Relaxed structures from a DFT study of the CsCl-type NiAl(110) / 3 atomic planes of Ta-terminated rock-salt TaN(111) / CsCl-type NiAl(110) junction

They can include metastable forms and reference structures, such as a clean host or a free molecule. Learned potentials proposed many of the starting structures, and made any amorphous part.

The stack (Al80N11Ni80Ta22), relaxed in r2SCAN under constraints:
193
Lattice="8.1417 0 0 0.1958 11.368 0 0 0 37" pbc="T T F"
Ni 2.035 0 6.5
Ni 6.106 0 6.5
Al 0.024 1.421 6.5
Al 4.095 1.421 6.5
Ni 2.084 2.842 6.5
Ni 6.155 2.842 6.5
Al 0.073 4.263 6.5
Al 4.144 4.263 6.5
Ni 2.133 5.684 6.5
Ni 6.204 5.684 6.5
Al 0.122 7.105 6.5
Al 4.193 7.105 6.5
Ni 2.182 8.526 6.5
Ni 6.253 8.526 6.5
Al 0.171 9.947 6.5
Al 4.242 9.947 6.5
Ni 0 0 8.53
Ni 4.071 0 8.53
Al 2.06 1.421 8.53
Al 6.131 1.421 8.53
Ni 0.049 2.842 8.53
Ni 4.12 2.842 8.53
Al 2.109 4.263 8.53
Al 6.18 4.263 8.53
Ni 0.098 5.684 8.53
Ni 4.169 5.684 8.53
Al 2.158 7.105 8.53
Al 6.229 7.105 8.53
Ni 0.147 8.526 8.53
Ni 4.218 8.526 8.53
Al 2.207 9.947 8.53
Al 6.278 9.947 8.53
Ni 2.087 2.775 10.51
Al 4.163 4.234 10.523
Al 8.213 4.255 10.53
Ni 2.138 5.699 10.514
Al 4.214 7.126 10.539
Al 8.262 7.15 10.53
Ni 2.2 8.59 10.516
Al 0.029 1.394 10.569
Al 4.113 1.399 10.572
Ni 6.184 2.813 10.584
Ni 6.211 5.697 10.593
Ni 6.246 8.554 10.603
Al 0.173 9.961 10.586
Al 4.26 9.959 10.585
Ni 2.243 11.356 10.587
Ni 6.314 11.361 10.573
Al 2.109 4.167 12.43
Ni 4.157 5.649 12.479
Ni 0.132 5.751 12.476
Al 2.197 7.218 12.46
Al 2.067 1.397 12.647
Ni 0.055 2.82 12.56
Ni 4.153 2.806 12.57
Al 6.185 4.274 12.603
Ni 4.267 8.529 12.623
Ni 0.163 8.567 12.616
Ni 4.285 11.361 12.643
Al 6.135 1.419 12.669
Al 6.259 7.091 12.656
Al 6.312 9.948 12.695
Al 2.24 9.968 12.677
Ni 0.219 11.364 12.662
Ni 2.154 5.685 14.151
Al 0.138 4.423 14.444
Ni 1.934 2.901 14.626
Al 3.988 4.195 14.553
Al 4.208 6.871 14.561
Al 0.322 7.153 14.624
Al 4.066 1.416 14.665
Al 8.069 1.563 14.655
Ni 2.39 8.479 14.669
Al 4.411 9.848 14.669
Al 8.31 9.979 14.702
Ni 2.021 0.015 14.835
Ni 6.136 0.103 14.838
Ni 6.117 3.011 14.756
Ni 6.265 5.606 14.791
Ni 6.284 8.248 14.878
Ta 2.037 5.722 16.599
Ta 2.821 2.575 16.91
Ta 7.896 3.523 16.903
Ta 1.346 8.859 16.948
Ta 6.513 9.886 16.941
Ta 0.462 0.465 17.039
Ta 5.71 1.568 16.97
Ta 5.042 4.692 16.955
Ta 7.235 6.724 16.987
Ta 4.284 7.932 16.987
Ta 3.671 10.97 17.007
N 3.181 4.369 18.01
N 0.392 5.351 18.045
N 2.527 7.328 18.02
N 1.045 2.281 18.103
N 5.393 6.487 18.094
N 6.151 3.313 18.222
N 7.768 8.481 18.162
N 2 10.474 18.231
N 6.805 0.243 18.279
N 4.015 1.226 18.315
N 4.865 9.635 18.306
Ta 6.736 5.129 19.287
Ta 3.722 5.992 19.318
Ta 3.109 9.029 19.338
Ta 8.299 10.238 19.338
Ta 2.154 0.903 19.369
Ta 7.441 2.071 19.422
Ta 4.377 3.02 19.415
Ta 1.487 4.026 19.355
Ta 0.879 7.075 19.385
Ta 6.048 8.104 19.376
Ta 5.356 11.242 19.726
Ni 1.105 8.714 21.447
Ni 1.054 5.484 21.487
Ni 5.172 5.575 21.491
Ni 1.126 11.355 21.533
Ni 1.076 2.583 21.569
Al 7.222 6.981 21.622
Ni 5.258 2.688 21.7
Al 7.263 4.027 21.67
Al 3.127 4.176 21.661
Al 2.975 7.11 21.656
Ni 4.998 8.478 21.655
Al 7.067 9.806 21.7
Al 3.204 1.396 21.772
Al 3.182 10.087 21.765
Al 7.056 1.167 21.879
Ni 5.234 11.274 22.174
Al 1.076 7.01 23.63
Al 5.149 6.99 23.648
Al 1.008 1.317 23.722
Al 1.057 4.171 23.656
Al 5.125 4.193 23.678
Ni 3.104 5.598 23.682
Ni 7.169 5.595 23.662
Ni 3.121 8.429 23.702
Ni 7.225 8.392 23.708
Al 1.129 9.868 23.669
Ni 3.04 2.785 23.755
Ni 7.137 2.77 23.765
Ni 7.256 11.207 23.849
Ni 3.231 11.309 23.846
Al 5.083 1.422 23.896
Al 5.192 9.74 23.864
Ni 1.009 2.777 25.741
Ni 5.146 5.602 25.738
Al 3.128 6.999 25.74
Al 7.215 6.998 25.738
Ni 1.143 8.405 25.722
Ni 1.178 11.262 25.732
Al 7.121 1.335 25.795
Al 3.03 1.356 25.802
Ni 5.106 2.815 25.815
Al 3.08 4.191 25.753
Al 7.163 4.197 25.755
Ni 1.075 5.598 25.751
Ni 5.188 8.368 25.809
Al 3.175 9.833 25.786
Al 7.269 9.809 25.795
Ni 5.251 11.259 25.811
Al 1.013 1.327 27.795
Al 5.084 1.327 27.795
Ni 3.073 2.748 27.795
Ni 7.144 2.748 27.795
Al 1.062 4.169 27.795
Al 5.133 4.169 27.795
Ni 3.122 5.59 27.795
Ni 7.193 5.59 27.795
Al 1.111 7.011 27.795
Al 5.182 7.011 27.795
Ni 3.171 8.432 27.795
Ni 7.242 8.432 27.795
Al 1.16 9.853 27.795
Al 5.231 9.853 27.795
Ni 3.22 11.274 27.795
Ni 7.291 11.274 27.795
Al 3.049 1.327 29.825
Al 7.119 1.327 29.825
Ni 1.038 2.748 29.825
Ni 5.108 2.748 29.825
Al 3.097 4.169 29.825
Al 7.168 4.169 29.825
Ni 1.087 5.59 29.825
Ni 5.157 5.59 29.825
Al 3.146 7.011 29.825
Al 7.217 7.011 29.825
Ni 1.135 8.432 29.825
Ni 5.206 8.432 29.825
Al 3.195 9.853 29.825
Al 7.266 9.853 29.825
Ni 1.184 11.274 29.825
Ni 5.255 11.274 29.825

The stack (Al80N11Ni80Ta22), relaxed in r2SCAN under constraints:
193
Lattice="8.1417 0 0 0.1958 11.368 0 0 0 37" pbc="T T F"
Ni 2.035 0 6.5
Ni 6.106 0 6.5
Al 0.024 1.421 6.5
Al 4.095 1.421 6.5
Ni 2.084 2.842 6.5
Ni 6.155 2.842 6.5
Al 0.073 4.263 6.5
Al 4.144 4.263 6.5
Ni 2.133 5.684 6.5
Ni 6.204 5.684 6.5
Al 0.122 7.105 6.5
Al 4.193 7.105 6.5
Ni 2.182 8.526 6.5
Ni 6.253 8.526 6.5
Al 0.171 9.947 6.5
Al 4.242 9.947 6.5
Ni 0 0 8.53
Ni 4.071 0 8.53
Al 2.06 1.421 8.53
Al 6.131 1.421 8.53
Ni 0.049 2.842 8.53
Ni 4.12 2.842 8.53
Al 2.109 4.263 8.53
Al 6.18 4.263 8.53
Ni 0.098 5.684 8.53
Ni 4.169 5.684 8.53
Al 2.158 7.105 8.53
Al 6.229 7.105 8.53
Ni 0.147 8.526 8.53
Ni 4.218 8.526 8.53
Al 2.207 9.947 8.53
Al 6.278 9.947 8.53
Ni 2.079 2.781 10.525
Al 4.159 4.229 10.526
Al 8.21 4.249 10.542
Ni 2.13 5.675 10.511
Al 4.211 7.113 10.526
Al 8.258 7.142 10.526
Ni 2.194 8.589 10.501
Ni 2.05 0.004 10.578
Ni 6.11 0 10.578
Al 4.11 1.407 10.581
Al 8.165 1.399 10.575
Ni 6.179 2.818 10.587
Ni 6.215 5.686 10.598
Ni 6.237 8.55 10.599
Al 4.256 9.965 10.578
Al 8.31 9.964 10.579
Al 2.186 7.196 12.427
Al 2.102 4.158 12.47
Ni 4.153 5.639 12.472
Ni 0.14 5.749 12.49
Ni 0.012 0.003 12.648
Ni 4.147 2.825 12.591
Ni 8.181 2.81 12.593
Al 6.184 4.289 12.628
Al 6.262 7.096 12.643
Ni 4.251 8.509 12.579
Ni 0.159 8.565 12.6
Al 2.234 9.969 12.635
Ni 4.084 0 12.661
Al 2.062 1.402 12.661
Al 6.122 1.419 12.681
Al 6.301 9.937 12.676
Ni 2.16 5.706 14.171
Al 0.149 4.429 14.467
Al 4.215 6.9 14.519
Al 3.982 4.214 14.605
Al 0.323 7.16 14.626
Ni 2.364 8.443 14.573
Al 4.329 9.797 14.643
Al 4.126 1.431 14.673
Al 7.985 1.527 14.671
Ni 1.916 2.829 14.716
Al 0.225 9.988 14.678
Ni 2.078 0 14.775
Ni 6.157 3.132 14.802
Ni 6.304 5.712 14.823
Ni 6.249 11.262 14.809
Ni 6.302 8.329 14.858
Ta 2.241 5.682 16.618
Ta 5.902 1.595 16.924
Ta 8.12 3.517 16.93
Ta 1.481 8.846 16.874
Ta 6.703 9.881 16.945
Ta 0.725 0.534 17.003
Ta 3.043 2.632 16.962
Ta 5.218 4.635 16.984
Ta 7.381 6.701 17.045
Ta 4.46 7.869 16.979
Ta 3.833 11.03 16.994
N 2.653 7.381 18.02
N 0.549 5.375 18.068
N 2.107 10.445 18.143
N 7.079 0.217 18.177
N 1.318 2.276 18.176
N 3.435 4.358 18.171
N 5.553 6.44 18.168
N 7.936 8.498 18.164
N 4.96 9.638 18.2
N 4.217 1.335 18.323
N 6.32 3.341 18.273
Ta 7.63 2.015 19.298
Ta 6.148 8.182 19.339
Ta 3.235 9.052 19.35
Ta 2.409 0.846 19.363
Ta 1.651 4.081 19.357
Ta 6.892 5.197 19.412
Ta 3.828 6.084 19.381
Ta 0.969 7.118 19.418
Ta 0.366 10.202 19.399
Ta 5.588 11.24 19.466
Ta 4.629 3.035 19.725
Ni 0.564 0.385 21.484
Ni 0.567 3.001 21.52
Ni 0.71 5.582 21.542
Ni 0.809 8.811 21.533
Ni 4.949 5.878 21.629
Ni 4.79 8.708 21.567
Al 6.543 1.551 21.716
Al 2.884 4.496 21.738
Al 7.02 7.182 21.673
Al 2.741 7.28 21.671
Al 6.837 10.091 21.664
Al 2.729 10.28 21.7
Ni 4.501 0.264 21.766
Al 2.653 1.81 21.825
Al 6.72 4.281 21.874
Ni 4.707 3.006 22.172
Ni 6.707 0.145 23.742
Al 0.604 1.614 23.7
Al 0.682 4.422 23.715
Al 0.744 7.291 23.662
Al 4.804 7.307 23.682
Ni 2.781 8.71 23.682
Ni 6.853 8.708 23.694
Al 0.76 10.141 23.666
Al 4.828 10.109 23.707
Ni 2.615 0.199 23.763
Ni 2.719 5.885 23.752
Ni 6.826 5.899 23.75
Al 4.68 1.514 23.914
Ni 6.725 2.961 23.853
Ni 2.712 3.072 23.87
Al 4.764 4.551 23.874
Ni 0.628 0.159 25.744
Ni 0.651 3.024 25.745
Ni 4.672 0.121 25.841
Al 2.655 1.596 25.816
Al 6.75 1.567 25.816
Ni 4.735 3.034 25.832
Al 2.707 4.481 25.817
Al 6.797 4.46 25.801
Ni 0.687 5.892 25.756
Ni 4.787 5.929 25.818
Al 2.756 7.303 25.762
Al 6.843 7.311 25.768
Ni 0.756 8.71 25.764
Ni 4.816 8.706 25.764
Al 2.806 10.113 25.765
Al 6.893 10.114 25.764
Ni 2.649 0.183 27.812
Ni 6.719 0.183 27.812
Al 0.638 1.604 27.812
Al 4.709 1.604 27.812
Ni 2.698 3.025 27.812
Ni 6.768 3.025 27.812
Al 0.687 4.446 27.812
Al 4.757 4.446 27.812
Ni 2.747 5.867 27.812
Ni 6.817 5.867 27.812
Al 0.736 7.288 27.812
Al 4.806 7.288 27.812
Ni 2.795 8.709 27.812
Ni 6.866 8.709 27.812
Al 0.785 10.13 27.812
Al 4.855 10.13 27.812
Ni 0.613 0.183 29.843
Ni 4.684 0.183 29.843
Al 2.673 1.604 29.843
Al 6.744 1.604 29.843
Ni 0.662 3.025 29.843
Ni 4.733 3.025 29.843
Al 2.722 4.446 29.843
Al 6.793 4.446 29.843
Ni 0.711 5.867 29.843
Ni 4.782 5.867 29.843
Al 2.771 7.288 29.843
Al 6.842 7.288 29.843
Ni 0.76 8.709 29.843
Ni 4.831 8.709 29.843
Al 2.82 10.13 29.843
Al 6.891 10.13 29.843

The stack (Al80N11Ni80Ta22), relaxed in r2SCAN under constraints:
193
Lattice="8.1417 0 0 0.1958 11.368 0 0 0 37" pbc="T T F"
Ni 2.035 0 6.5
Ni 6.106 0 6.5
Al 0.024 1.421 6.5
Al 4.095 1.421 6.5
Ni 2.084 2.842 6.5
Ni 6.155 2.842 6.5
Al 0.073 4.263 6.5
Al 4.144 4.263 6.5
Ni 2.133 5.684 6.5
Ni 6.204 5.684 6.5
Al 0.122 7.105 6.5
Al 4.193 7.105 6.5
Ni 2.182 8.526 6.5
Ni 6.253 8.526 6.5
Al 0.171 9.947 6.5
Al 4.242 9.947 6.5
Ni 0 0 8.53
Ni 4.071 0 8.53
Al 2.06 1.421 8.53
Al 6.131 1.421 8.53
Ni 0.049 2.842 8.53
Ni 4.12 2.842 8.53
Al 2.109 4.263 8.53
Al 6.18 4.263 8.53
Ni 0.098 5.684 8.53
Ni 4.169 5.684 8.53
Al 2.158 7.105 8.53
Al 6.229 7.105 8.53
Ni 0.147 8.526 8.53
Ni 4.218 8.526 8.53
Al 2.207 9.947 8.53
Al 6.278 9.947 8.53
Ni 2.048 0 10.512
Al 4.109 1.433 10.538
Al 8.162 1.453 10.528
Ni 2.097 2.905 10.525
Ni 2.176 8.464 10.508
Al 4.256 9.903 10.527
Al 8.305 9.936 10.532
Ni 6.141 2.867 10.58
Al 4.154 4.291 10.566
Al 8.211 4.279 10.584
Ni 2.128 5.686 10.584
Ni 6.211 5.687 10.571
Al 4.203 7.089 10.58
Al 8.26 7.087 10.585
Ni 6.277 8.499 10.597
Ni 6.302 11.362 10.594
Al 2.191 9.857 12.448
Ni 0.041 0.044 12.478
Al 2.083 1.523 12.464
Ni 4.242 11.296 12.479
Al 6.146 1.397 12.617
Ni 4.141 2.89 12.568
Ni 8.181 2.858 12.594
Ni 4.17 5.682 12.643
Ni 4.221 8.477 12.613
Ni 8.263 8.544 12.588
Al 6.259 9.954 12.644
Al 2.123 4.284 12.665
Al 6.209 4.263 12.673
Ni 0.106 5.68 12.673
Al 2.145 7.094 12.651
Al 6.222 7.106 12.681
Ni 2.233 11.357 14.191
Al 4.05 1.277 14.412
Al 8.288 10.16 14.542
Al 0.212 1.467 14.597
Al 8.19 7.235 14.648
Ni 1.996 8.626 14.621
Al 4.055 9.883 14.618
Ni 2.284 2.851 14.734
Al 4.351 4.147 14.658
Al 0.08 4.233 14.688
Al 4.165 7.055 14.692
Ni 6.193 2.555 14.801
Ni 2.101 5.709 14.79
Ni 6.279 5.738 14.813
Ni 6.2 8.698 14.843
Ni 6.192 11.348 14.819
Ta 2.155 11.254 16.643
Ta 4.216 2.112 16.898
Ta 6.428 4.031 16.946
Ta 2.832 8.039 16.936
Ta 8.111 9.037 16.944
Ta 7.17 0.928 16.965
Ta 1.186 3.004 16.982
Ta 3.422 5.076 17.001
Ta 0.551 5.943 16.995
Ta 5.826 7.089 16.963
Ta 5.205 10.224 17.02
N 3.707 0.231 17.978
N 0.849 1.181 18.142
N 4.563 8.511 18.098
N 1.732 9.538 18.067
N 5.961 2.261 18.174
N 2.931 3.342 18.208
N 5.132 5.422 18.191
N 7.553 7.38 18.25
N 6.985 10.469 18.158
N 2.244 6.353 18.28
N 0.074 4.291 18.37
Ta 6.913 5.666 19.329
Ta 0.553 10.814 19.347
Ta 5.494 0.492 19.402
Ta 2.595 1.518 19.367
Ta 4.753 3.595 19.382
Ta 4.006 6.856 19.405
Ta 1.143 7.851 19.411
Ta 6.291 8.801 19.386
Ta 3.424 9.947 19.353
Ta 7.705 2.411 19.452
Ta 1.821 4.638 19.705
Ni 5.928 4.537 21.53
Ni 5.92 7.188 21.504
Ni 5.844 10.159 21.535
Ni 1.5 1.672 21.616
Ni 5.731 1.961 21.551
Ni 1.876 10.18 21.558
Al 3.701 0.288 21.661
Al 7.578 0.375 21.692
Al 8.066 6.006 21.73
Ni 1.984 7.265 21.726
Al 3.934 8.656 21.7
Al 7.954 8.834 21.656
Al 3.573 3.054 21.751
Al 3.833 5.728 21.806
Al 7.875 3.243 21.938
Ni 1.747 4.531 22.156
Al 1.662 0.236 23.684
Al 5.718 0.258 23.677
Al 5.78 3.123 23.733
Al 5.863 5.934 23.703
Ni 7.901 7.411 23.735
Al 1.836 8.795 23.697
Al 5.9 8.783 23.667
Ni 3.874 10.209 23.676
Ni 7.953 10.206 23.706
Ni 7.786 1.631 23.783
Ni 3.746 1.662 23.755
Ni 3.859 7.345 23.759
Al 1.702 2.998 23.885
Ni 3.744 4.477 23.869
Ni 7.88 4.593 23.87
Al 1.789 6.031 23.899
Al 3.716 0.242 25.765
Al 7.773 0.23 25.782
Ni 1.688 1.616 25.824
Ni 5.786 1.653 25.769
Al 3.765 3.068 25.821
Al 7.818 3.087 25.811
Ni 1.738 4.521 25.837
Ni 5.821 4.527 25.755
Al 3.818 5.952 25.816
Al 7.867 5.986 25.821
Ni 1.805 7.424 25.84
Ni 5.846 7.389 25.751
Al 3.863 8.801 25.763
Al 7.919 8.799 25.768
Ni 1.853 10.202 25.765
Ni 5.912 10.201 25.778
Al 1.677 0.257 27.818
Al 5.747 0.257 27.818
Ni 3.736 1.678 27.818
Ni 7.807 1.678 27.818
Al 1.725 3.099 27.818
Al 5.796 3.099 27.818
Ni 3.785 4.52 27.818
Ni 7.856 4.52 27.818
Al 1.774 5.941 27.818
Al 5.845 5.941 27.818
Ni 3.834 7.362 27.818
Ni 7.905 7.362 27.818
Al 1.823 8.783 27.818
Al 5.894 8.783 27.818
Ni 3.883 10.204 27.818
Ni 7.954 10.204 27.818
Al 3.712 0.257 29.848
Al 7.783 0.257 29.848
Ni 1.701 1.678 29.848
Ni 5.772 1.678 29.848
Al 3.761 3.099 29.848
Al 7.832 3.099 29.848
Ni 1.75 4.52 29.848
Ni 5.821 4.52 29.848
Al 3.81 5.941 29.848
Al 7.881 5.941 29.848
Ni 1.799 7.362 29.848
Ni 5.87 7.362 29.848
Al 3.859 8.783 29.848
Al 7.93 8.783 29.848
Ni 1.848 10.204 29.848
Ni 5.919 10.204 29.848

The stack (Al79N11Ni79Ta22), relaxed in r2SCAN under constraints:
191
Lattice="8.1417 0 0 0.1958 11.368 0 0 0 37" pbc="T T F"
Ni 2.035 0 6.5
Ni 6.106 0 6.5
Al 0.024 1.421 6.5
Al 4.095 1.421 6.5
Ni 2.084 2.842 6.5
Ni 6.155 2.842 6.5
Al 0.073 4.263 6.5
Al 4.144 4.263 6.5
Ni 2.133 5.684 6.5
Ni 6.204 5.684 6.5
Al 0.122 7.105 6.5
Al 4.193 7.105 6.5
Ni 2.182 8.526 6.5
Ni 6.253 8.526 6.5
Al 0.171 9.947 6.5
Al 4.242 9.947 6.5
Ni 0 0 8.53
Ni 4.071 0 8.53
Al 2.06 1.421 8.53
Al 6.131 1.421 8.53
Ni 0.049 2.842 8.53
Ni 4.12 2.842 8.53
Al 2.109 4.263 8.53
Al 6.18 4.263 8.53
Ni 0.098 5.684 8.53
Ni 4.169 5.684 8.53
Al 2.158 7.105 8.53
Al 6.229 7.105 8.53
Ni 0.147 8.526 8.53
Ni 4.218 8.526 8.53
Al 2.207 9.947 8.53
Al 6.278 9.947 8.53
Ni 6.152 2.78 10.521
Al 0.088 4.229 10.524
Al 4.141 4.253 10.538
Ni 6.206 5.685 10.513
Al 0.141 7.115 10.53
Al 4.19 7.145 10.533
Ni 6.268 8.586 10.508
Ni 2.044 -0.001 10.566
Al 0.039 1.405 10.579
Al 4.096 1.398 10.573
Ni 2.111 2.819 10.583
Ni 2.143 5.686 10.596
Ni 2.17 8.551 10.594
Al 0.187 9.966 10.577
Al 4.242 9.96 10.583
Ni 6.314 11.366 10.582
Al 6.171 4.161 12.461
Ni 8.22 5.631 12.473
Ni 4.211 5.745 12.49
Al 6.263 7.203 12.451
Ni 4.092 -0.001 12.648
Ni 0.073 2.82 12.585
Ni 4.118 2.818 12.578
Al 2.111 4.282 12.627
Al 2.195 7.093 12.642
Ni 0.191 8.521 12.575
Ni 4.232 8.566 12.623
Al 6.308 9.962 12.648
Ni 0.014 0.004 12.658
Al 2.053 1.425 12.666
Al 6.131 1.402 12.657
Al 2.24 9.947 12.673
Ni 6.228 5.69 14.177
Al 4.2 4.426 14.469
Al 0.15 6.897 14.501
Al 8.046 4.208 14.603
Al 4.418 7.164 14.629
Ni 6.477 8.469 14.635
Al 0.323 9.818 14.627
Al 8.148 1.442 14.675
Al 3.936 1.546 14.653
Ni 5.972 2.852 14.707
Al 4.269 9.99 14.698
Ni 2.005 0.021 14.803
Ni 2.059 3.076 14.803
Ni 2.209 5.667 14.819
Ni 6.318 11.348 14.782
Ni 2.266 8.29 14.859
Ta 6.253 5.705 16.633
Ta 1.772 1.59 16.945
Ta 0.301 7.954 16.912
Ta 5.55 8.929 16.946
Ta 2.557 9.917 16.932
Ta 7.828 11.044 16.946
Ta 4.747 0.558 17.013
Ta 7.007 2.626 16.969
Ta 4.037 3.523 16.96
Ta 1.067 4.68 16.986
Ta 3.257 6.743 17.024
N 4.599 5.324 18.057
N 1.458 6.519 18.091
N 6.698 7.425 18.066
N 3.795 8.486 18.072
N 3.02 0.233 18.221
N 2.294 3.291 18.175
N 7.393 4.427 18.153
N 0.859 9.584 18.208
N 6.103 10.641 18.241
N 8.091 1.309 18.332
N 5.262 2.32 18.28
Ta 2.757 5.073 19.311
Ta 7.93 6.192 19.315
Ta 5.01 7.034 19.345
Ta 7.238 9.199 19.322
Ta 1.431 11.293 19.327
Ta 0.526 3.099 19.43
Ta 2.105 8.157 19.4
Ta 4.337 10.109 19.401
Ta 3.453 2.011 19.514
Ta 6.31 0.967 19.631
Ta 5.745 4.067 19.569
Ni 2.044 6.443 21.44
Ni 2.262 9.939 21.413
Ni 1.759 1.231 21.477
Ni 2.203 3.717 21.511
Ni 6.253 6.706 21.525
Ni 6.02 9.627 21.536
Ni 4.793 2.659 21.607
Al 4.221 5.186 21.634
Al 0.198 8.094 21.569
Al 3.996 8.178 21.61
Al 8.105 10.976 21.612
Al 4.102 0.177 21.655
Al 7.492 2.375 21.714
Al 8.189 5.009 21.662
Al 2.091 8.158 23.542
Ni 4.139 9.674 23.532
Al 1.986 2.46 23.612
Al 2.051 5.276 23.592
Al 6.119 5.262 23.612
Ni 4.124 6.699 23.577
Ni 8.153 6.676 23.562
Al 6.147 8.157 23.565
Ni 8.19 9.581 23.589
Al 2.114 11.043 23.572
Al 6.192 11.024 23.635
Ni 8.063 1.067 23.695
Ni 8.109 3.813 23.722
Ni 4.016 3.861 23.701
Ni 3.966 1.105 23.787
Al 5.983 2.461 23.774
Ni 1.995 3.898 25.645
Ni 2.051 6.744 25.635
Ni 6.133 6.751 25.641
Al 8.195 8.146 25.618
Al 4.113 8.157 25.604
Ni 2.115 9.557 25.623
Ni 1.966 1.034 25.653
Ni 6.044 1.008 25.703
Al 4.017 2.486 25.73
Al 8.087 2.453 25.711
Ni 6.08 3.928 25.699
Al 4.064 5.327 25.652
Al 8.144 5.323 25.66
Ni 6.173 9.546 25.656
Al 4.165 10.973 25.668
Al 8.247 10.968 25.659
Ni 4.003 1.045 27.687
Ni 8.074 1.045 27.687
Al 1.992 2.466 27.687
Al 6.063 2.466 27.687
Ni 4.052 3.887 27.687
Ni 8.123 3.887 27.687
Al 2.041 5.308 27.687
Al 6.112 5.308 27.687
Ni 4.101 6.729 27.687
Ni 8.172 6.729 27.687
Al 2.09 8.15 27.687
Al 6.161 8.15 27.687
Ni 4.15 9.571 27.687
Ni 8.221 9.571 27.687
Al 2.139 10.992 27.687
Al 6.21 10.992 27.687
Ni 1.967 1.045 29.717
Ni 6.038 1.045 29.717
Al 4.027 2.466 29.717
Al 8.098 2.466 29.717
Ni 2.016 3.887 29.717
Ni 6.087 3.887 29.717
Al 4.076 5.308 29.717
Al 8.147 5.308 29.717
Ni 2.065 6.729 29.717
Ni 6.136 6.729 29.717
Al 4.125 8.15 29.717
Al 8.196 8.15 29.717
Ni 2.114 9.571 29.717
Ni 6.185 9.571 29.717
Al 4.174 10.992 29.717
Al 8.245 10.992 29.717
